Relaxed structures: P6222 NbGe2(10-10) on F-43m AlP(110)

2 cells of NbGe2(10-10) on 3 of AlP(110), with [0001] along [1-1-2]; the film is strained by −1.1% and −4.5% in the plane and +1.5% along its normal. The learned potential PET-MAD placed the film on the substrate, for up to three pairs of terminations. DFT then relaxed up to 6 Å on each side of the interface, with the rest of the substrate held and the rest of the film rigid, and the same atoms of each slab alone.

The interface (30 Al, 36 Ge, 18 Nb and 30 P atoms), relaxed in r2SCAN+rVV10:
114
Lattice="3.8633 5.4636 0 -7.7267 5.4636 0 0 0 44.8" pbc="T T F"
P -0.005 1.223 6.548
P -3.868 6.686 6.548
P -0.005 6.686 6.548
Al -1.936 2.326 7.155
Al -5.799 7.79 7.155
Al -1.936 7.79 7.155
Al -0.001 0.003 8.57
Al -3.864 5.466 8.57
Al -0.001 5.466 8.57
P -5.797 4.099 8.664
P -1.934 4.099 8.664
P 1.93 4.099 8.664
P 0 1.342 10.563
Al -1.93 2.717 10.602
P -3.863 6.806 10.563
P 0 6.806 10.563
Al -5.794 8.181 10.602
Al -1.93 8.181 10.602
Al 0 0 12.51
P -5.795 4.098 12.51
P -1.932 4.098 12.51
P 1.932 4.098 12.51
Al -3.863 5.464 12.51
Al 0 5.464 12.51
P 0 1.366 14.441
Al -1.932 2.732 14.441
Al 1.932 2.732 14.441
P -3.863 6.83 14.441
P 0 6.83 14.441
Al -1.932 8.195 14.441
Al 0 0 16.373
P -5.795 4.098 16.373
P -1.932 4.098 16.373
P 1.932 4.098 16.373
Al -3.863 5.464 16.373
Al 0 5.464 16.373
P 0 1.366 18.305
Al -1.932 2.732 18.305
Al 1.932 2.732 18.305
P -3.863 6.83 18.305
P 0 6.83 18.305
Al -1.932 8.195 18.305
P -5.805 4.136 20.185
P -1.936 4.123 20.216
Al 0.011 5.457 20.229
P 1.923 4.069 20.281
Al -3.872 5.491 20.256
Al 3.839 5.468 20.257
Al -1.946 8.188 22.043
Al -1.903 2.744 22.124
P 0.003 6.886 22.115
P -0.023 1.327 22.227
P -3.881 6.874 22.203
Al 1.871 2.743 22.272
P -5.744 4.121 23.899
Al -3.749 5.402 24.042
P -1.838 4.05 24.065
Al -0.022 5.594 24.065
P 1.818 4.12 24.219
Al 3.796 5.454 24.215
Nb -1.727 2.479 26.055
Nb -5.709 4.775 26.199
Ge 0.704 3.524 26.433
Ge -3.48 6.164 26.502
Ge 0.003 6.492 26.516
Ge -3.987 8.899 26.591
Ge 0.127 0.892 26.698
Ge -3.693 3.563 27.399
Nb -1.347 4.699 28.076
Nb -5.322 7.356 28.141
Nb 1.795 5.146 28.192
Nb -2.038 7.796 28.168
Ge -1.639 2.157 28.858
Ge -5.68 4.893 28.96
Ge 0.517 3.279 29.536
Ge -4.006 9.222 29.526
Ge -3.388 6.026 29.552
Ge -0.06 6.488 29.58
Nb -3.671 3.527 30.302
Nb 0.193 0.794 30.425
Ge -1.388 4.664 30.985
Ge 1.769 5.11 30.994
Ge -5.241 7.395 31.001
Ge -2.085 7.843 30.998
Ge -1.74 2.158 31.722
Ge -5.604 4.889 31.722
Nb 0.526 3.314 32.487
Nb -3.337 6.046 32.487
Nb -0.144 6.463 32.485
Nb -4.007 9.195 32.485
Ge 0.19 0.79 33.286
Ge -3.673 3.522 33.286
Ge -1.432 4.68 33.974
Ge 1.809 5.102 33.968
Ge -5.296 7.412 33.974
Ge -2.054 7.833 33.968
Nb -1.738 2.157 34.618
Nb -5.602 4.889 34.618
Ge 0.526 3.253 35.419
Ge -3.338 5.985 35.419
Ge -0.148 6.533 35.418
Ge -4.011 9.265 35.418
Ge 0.188 0.795 36.283
Ge -3.675 3.527 36.283
Nb -1.363 4.648 36.794
Nb 1.743 5.137 36.792
Nb -5.227 7.38 36.794
Nb -2.12 7.869 36.792
Ge -1.746 2.16 37.6
Ge -5.609 4.892 37.6
Ge 0.607 3.076 38.294
Ge -3.257 5.808 38.294
Ge -0.229 6.719 38.305
Ge -4.092 9.451 38.305

The strained slab of P6222 NbGe2(10-10) alone (36 Ge and 18 Nb atoms), relaxed in r2SCAN+rVV10:
54
Lattice="3.8633 5.4636 0 -7.7267 5.4636 0 0 0 25.6" pbc="T T F"
Nb -1.754 2.189 6.776
Nb -5.617 4.921 6.776
Ge 0.416 3.541 7.001
Ge -3.447 6.273 7.001
Ge -0.058 6.296 6.999
Ge -3.921 9.027 6.999
Ge 0.177 0.822 7.853
Ge -3.686 3.554 7.853
Nb -1.45 4.714 8.663
Nb 1.805 5.126 8.665
Nb -5.313 7.445 8.663
Nb -2.058 7.857 8.665
Ge -1.754 2.188 9.451
Ge -5.617 4.92 9.451
Ge 0.463 3.336 10.06
Ge -3.401 6.068 10.06
Ge -0.107 6.503 10.06
Ge -3.971 9.235 10.06
Nb 0.178 0.822 10.847
Nb -3.685 3.554 10.847
Ge -1.407 4.7 11.519
Ge 1.763 5.139 11.518
Ge -5.27 7.432 11.519
Ge -2.1 7.87 11.518
Ge -1.753 2.189 12.242
Ge -5.616 4.92 12.242
Nb 0.513 3.345 13.007
Nb -3.35 6.077 13.007
Nb -0.156 6.494 13.005
Nb -4.02 9.226 13.005
Ge 0.178 0.821 13.806
Ge -3.686 3.553 13.806
Ge -1.445 4.711 14.494
Ge 1.797 5.133 14.488
Ge -5.308 7.443 14.494
Ge -2.067 7.865 14.488
Nb -1.751 2.188 15.138
Nb -5.615 4.92 15.138
Ge 0.513 3.285 15.939
Ge -3.351 6.016 15.939
Ge -0.161 6.564 15.938
Ge -4.024 9.296 15.938
Ge 0.176 0.827 16.803
Ge -3.688 3.558 16.803
Nb -1.376 4.679 17.314
Nb 1.73 5.168 17.312
Nb -5.24 7.411 17.314
Nb -2.133 7.9 17.312
Ge -1.758 2.191 18.12
Ge -5.622 4.923 18.12
Ge 0.594 3.107 18.814
Ge -3.27 5.839 18.814
Ge -0.242 6.75 18.825
Ge -4.105 9.482 18.825

The interface (30 Al, 36 Ge, 18 Nb and 30 P atoms), relaxed in r2SCAN+rVV10:
114
Lattice="3.8633 5.4636 0 -7.7267 5.4636 0 0 0 44.8" pbc="T T F"
P -0.005 1.223 6.615
P -3.868 6.686 6.615
P -0.005 6.686 6.615
Al -1.936 2.326 7.223
Al -5.799 7.79 7.223
Al -1.936 7.79 7.223
Al -0.001 0.003 8.637
Al -3.864 5.466 8.637
Al -0.001 5.466 8.637
P -5.797 4.099 8.732
P -1.934 4.099 8.732
P 1.93 4.099 8.732
P 0 1.342 10.63
P -3.863 6.806 10.63
P 0 6.806 10.63
Al -1.93 2.717 10.669
Al -5.794 8.181 10.669
Al -1.93 8.181 10.669
Al 0 0 12.577
P -5.795 4.098 12.577
P -1.932 4.098 12.577
P 1.932 4.098 12.577
Al -3.863 5.464 12.577
Al 0 5.464 12.577
P 0 1.366 14.509
Al -1.932 2.732 14.509
Al 1.932 2.732 14.509
P -3.863 6.83 14.509
P 0 6.83 14.509
Al -1.932 8.195 14.509
Al 0 0 16.441
P -5.795 4.098 16.441
P -1.932 4.098 16.441
P 1.932 4.098 16.441
Al -3.863 5.464 16.441
Al 0 5.464 16.441
P 0 1.366 18.372
Al -1.932 2.732 18.372
Al 1.932 2.732 18.372
P -3.863 6.83 18.372
P 0 6.83 18.372
Al -1.932 8.195 18.372
P -1.939 4.096 20.289
P 1.963 4.128 20.297
Al 0.003 5.446 20.318
Al -7.683 5.473 20.301
Al -3.874 5.471 20.318
P -1.921 9.552 20.294
Al -1.929 2.623 22.132
P 0.087 1.416 22.213
Al -1.938 8.134 22.18
Al 1.974 2.828 22.264
P -3.892 6.839 22.262
P -0.026 6.802 22.266
P -1.865 4.049 23.94
P 1.995 4.447 24.06
Al -7.426 5.556 24.141
P -1.818 9.46 24.088
Al -3.779 5.453 24.189
Al -0.113 5.576 24.319
Ge -2.374 6.585 26.024
Ge -5.986 6.498 26.072
Ge -2.139 3.512 26.186
Ge 1.595 3.797 26.239
Ge -2.206 9.144 26.486
Ge 1.613 6.494 26.839
Nb -3.891 4.95 27.634
Nb -0.571 5.257 27.616
Nb -0.054 2.234 27.731
Nb -4.454 7.998 27.741
Ge -4.114 10.553 28.206
Ge -0.366 7.869 28.276
Ge -1.998 3.557 29.099
Ge 1.389 3.968 29.122
Ge -5.848 6.229 29.069
Ge -2.506 6.707 29.057
Nb 1.626 6.49 29.812
Nb -2.237 9.212 29.895
Ge 0.031 2.155 30.503
Ge -3.833 4.897 30.506
Ge -0.642 5.348 30.495
Ge -4.518 8.067 30.507
Ge 3.55 5.121 31.205
Ge -0.3 7.846 31.201
Nb -1.904 3.542 31.995
Nb 1.29 3.959 31.993
Nb -5.768 6.274 31.995
Nb -2.574 6.691 31.993
Ge 1.625 6.482 32.757
Ge -2.239 9.214 32.757
Ge 0.003 2.185 33.477
Ge -3.861 4.917 33.477
Ge -0.62 5.318 33.473
Ge -4.484 8.05 33.473
Nb 3.558 5.116 34.145
Nb -0.305 7.848 34.145
Ge -1.925 3.506 34.937
Ge 1.306 4 34.931
Ge -5.789 6.237 34.937
Ge -2.557 6.732 34.931
Ge 1.625 6.483 35.543
Ge -2.238 9.215 35.543
Nb 0.028 2.175 36.308
Nb -3.836 4.907 36.308
Nb -0.64 5.333 36.302
Nb -4.503 8.065 36.302
Ge 3.551 5.117 37.207
Ge -0.312 7.849 37.207
Ge -1.715 3.547 37.985
Ge 1.093 3.969 37.989
Ge -5.579 6.279 37.985
Ge -2.771 6.701 37.989
Nb 1.626 6.486 38.23
Nb -2.237 9.217 38.23

The strained slab of P6222 NbGe2(10-10) alone (36 Ge and 18 Nb atoms), relaxed in r2SCAN+rVV10:
54
Lattice="3.8633 5.4636 0 -7.7267 5.4636 0 0 0 25.6" pbc="T T F"
Ge -2.088 3.513 6.775
Ge 1.533 3.996 6.769
Ge -5.951 6.245 6.775
Ge -2.331 6.728 6.769
Ge 1.653 6.485 7.431
Ge -2.21 9.217 7.431
Nb 0.013 2.223 8.242
Nb -3.85 4.955 8.242
Nb -0.57 5.286 8.244
Nb -4.433 8.018 8.244
Ge 3.585 5.12 8.878
Ge -0.279 7.852 8.878
Ge -1.936 3.528 9.644
Ge 1.38 3.981 9.642
Ge -5.8 6.26 9.644
Ge -2.484 6.713 9.642
Nb 1.653 6.487 10.457
Nb -2.21 9.218 10.457
Ge 0.065 2.16 11.092
Ge -3.799 4.892 11.092
Ge -0.622 5.35 11.091
Ge -4.486 8.082 11.091
Ge 3.585 5.121 11.814
Ge -0.279 7.853 11.814
Nb -1.876 3.546 12.589
Nb 1.318 3.964 12.587
Nb -5.739 6.278 12.589
Nb -2.546 6.696 12.587
Ge 1.653 6.487 13.351
Ge -2.21 9.219 13.351
Ge 0.031 2.19 14.071
Ge -3.832 4.922 14.071
Ge -0.592 5.322 14.066
Ge -4.455 8.054 14.066
Nb 3.586 5.12 14.739
Nb -0.277 7.852 14.739
Ge -1.897 3.51 15.531
Ge 1.335 4.004 15.525
Ge -5.76 6.242 15.531
Ge -2.529 6.736 15.525
Ge 1.654 6.487 16.137
Ge -2.21 9.219 16.137
Nb 0.056 2.18 16.902
Nb -3.808 4.912 16.902
Nb -0.611 5.337 16.896
Nb -4.475 8.069 16.896
Ge 3.58 5.122 17.801
Ge -0.284 7.854 17.801
Ge -1.687 3.551 18.579
Ge 1.121 3.974 18.583
Ge -5.55 6.283 18.579
Ge -2.742 6.706 18.583
Nb 1.654 6.49 18.824
Nb -2.209 9.222 18.824
